Relaxed surfaces of V2PtNiSi2 (Pmn21)

Miller indices refer to the conventional cell with roughly a = 3.7 Å, b = 6.0 Å, c = 7.0 Å. A slab's termination, or an adsorbate's site, needn't be the most stable one. Unless it was free, the lattice is the bulk crystal's, which may come from another functional.

A (120) slab (10 Ni, 10 Pt, 20 Si and 20 V atoms, net moment 0.4 μB), relaxed in r2SCAN:
60
Lattice="7.0625 0 0 0 9.6501 0 0 0 25.3036" pbc="T T F"
Si 6.24 7.298 7.245
Si 4.417 2.591 7.31
V 4.837 0.049 7.555
V 5.741 4.779 7.702
Ni 6.562 2.125 7.909
Pt 4 6.872 7.868
Pt 0.404 9.186 8.02
Ni 3.137 4.338 8.155
V 2.315 1.686 8.414
Si 0.912 3.912 8.421
Si 2.652 8.728 8.415
V 1.258 6.423 8.46
Si 6.194 0.652 9.63
Si 4.416 5.457 9.72
V 4.785 2.928 9.825
V 5.829 7.685 9.888
Pt 3.955 0.137 10.199
Ni 6.636 5.007 10.203
Pt 0.443 2.457 10.398
Ni 3.084 7.263 10.412
V 2.272 4.563 10.666
V 1.272 9.325 10.759
Si 0.903 6.834 10.914
Si 2.664 1.965 10.958
Si 6.184 3.559 12.009
Si 4.433 8.351 12.046
V 5.828 0.941 12.228
V 4.776 5.851 12.157
Ni 6.636 7.956 12.539
Pt 3.961 3.104 12.564
Pt 0.43 5.374 12.74
Ni 3.105 0.521 12.765
V 1.245 2.627 13.147
V 2.296 7.537 13.075
Si 0.902 0.126 13.257
Si 2.652 4.919 13.295
Si 6.195 6.512 14.345
Si 4.434 1.644 14.389
V 4.803 8.803 14.545
V 5.803 3.914 14.638
Ni 6.615 1.215 14.892
Pt 3.974 6.02 14.906
Ni 3.105 3.47 15.101
Pt 0.424 8.34 15.105
V 2.298 0.792 15.415
V 1.254 5.55 15.479
Si 0.884 3.02 15.584
Si 2.662 7.826 15.673
V 4.789 2.055 16.843
Si 4.443 4.565 16.883
V 5.846 6.791 16.889
Si 6.183 9.399 16.889
Ni 6.668 4.139 17.149
Pt 3.935 8.942 17.283
Pt 0.468 1.605 17.436
Ni 3.031 6.352 17.395
V 2.21 3.699 17.602
V 1.306 8.428 17.748
Si 0.886 5.887 17.994
Si 2.709 1.179 18.058

A (112) slab (10 Ni, 10 Pt, 20 Si and 20 V atoms, net moment 0.5 μB), relaxed in r2SCAN with the first 18 atoms held:
60
Lattice="7.1273 0 0 -3.1685 9.5205 0 0 0 25.3318" pbc="T T F"
Si 4.085 1.405 10.851
Ni 2.049 6.689 10.948
Si 3.528 8.548 10.885
Pt -0.445 6.882 12.016
Si 0.63 2.688 12.102
Si 5.221 5.034 12.103
V 2.673 4.355 12.338
V 1.485 8.951 12.521
Ni 0.13 0.422 12.615
Pt 2.623 1.504 12.699
V 5.351 2.451 12.856
V 3.955 7.133 12.942
Si -1.063 8.785 13.22
Ni 0.07 4.548 13.316
Si 1.549 6.407 13.253
Pt 4.703 4.741 14.384
Si 5.778 0.547 14.47
Si 3.242 2.893 14.471
Si 1.899 9.166 7.252
Pt 6.504 1.534 7.389
Si 4.514 6.924 7.426
V -0.526 8.587 7.825
Pt -0.556 5.823 7.938
V 1.298 3.705 8.033
Ni 3.924 4.83 8.003
Si 5.839 3.597 8.148
V 2.068 6.72 8.185
V 3.875 1.782 8.295
Si 1.474 1.177 8.403
Ni 3.979 8.768 8.56
Pt 1.553 9.015 9.676
Si 2.59 4.818 9.803
Si 0.086 7.142 9.756
V 4.625 6.497 10.007
V -0.484 1.595 10.117
Ni 2.077 2.538 10.245
Pt 4.635 3.633 10.282
V 0.156 4.546 10.401
V -1.192 9.268 10.506
V 0.704 2.196 14.782
V -0.439 6.864 14.943
Ni 2.13 7.812 14.994
Pt -2.48 8.919 15.074
V 3.361 0.264 15.269
V 2.011 5.002 15.306
Si 4.101 6.67 15.541
Ni 5.205 2.42 15.621
Si -0.412 4.3 15.552
Pt 2.745 2.656 16.834
V 5.958 0.137 16.968
Si 0.814 7.863 17.009
Si 1.299 0.703 17.069
V 4.782 4.649 17.189
Ni 0.171 5.666 17.252
Pt 2.807 6.671 17.444
V -1.705 7.687 17.406
V 0.03 2.871 17.468
Ni 3.42 0.312 17.794
Si 4.84 2.129 17.938
Si 1.982 4.557 17.965

A (010) slab (4 Ni, 4 Pt, 8 Si and 8 V atoms, net moment 0.7 μB), relaxed in r2SCAN with the first 9 atoms held:
24
Lattice="3.7561 0 0 0 7.0625 0 0 0 25.9124" pbc="T T F"
Pt 0 6.631 11.293
Si 1.878 0.881 11.848
Si 0 4.413 12.02
Pt 1.878 3.1 12.575
V 1.878 5.824 13.337
V 0 1.227 13.681
Ni 0 3.959 14.345
Si 1.878 2.623 14.921
Si 0 6.154 15.004
V 1.878 5.251 7.642
V 0 1.327 7.839
Ni 0 3.901 8.457
Si 1.878 2.681 8.692
Si 0 6.168 8.941
Ni 1.878 0.447 9.494
V 1.878 4.778 10.203
V 0 2.289 10.525
Ni 1.878 0.426 15.533
V 1.878 4.742 16.282
V 0 2.279 16.607
Pt 0 6.652 17.317
Si 1.878 0.869 17.875
Si 0 4.53 18.312
Pt 1.878 3.144 18.498

A (001) slab (4 Ni, 4 Pt, 8 Si and 8 V atoms, net moment 0.4 μB), relaxed in r2SCAN with the first 10 atoms held:
24
Lattice="3.7561 0 0 0 6.0573 0 0 0 27.6195" pbc="T T F"
Si 1.878 5.971 11.157
Ni 1.878 3.646 11.61
Pt 0 5.416 12.469
Si 0 3.07 12.947
V 1.878 1.403 13.277
V 1.878 4.31 14.343
Si 0 0.086 14.688
Ni 0 2.411 15.141
Pt 1.878 0.641 16
Si 1.878 2.987 16.478
V 1.878 4.313 7.449
Si 0 0.097 7.496
Ni 0 2.375 8.274
Pt 1.878 0.588 8.902
Si 1.878 2.911 9.472
V 0 4.669 9.713
V 0 1.731 10.855
V 0 4.649 16.782
V 0 1.783 17.882
Si 1.878 5.896 18.203
Ni 1.878 3.634 18.662
Pt 0 5.461 19.513
Si 0 3.157 20.015
V 1.878 1.416 20.146
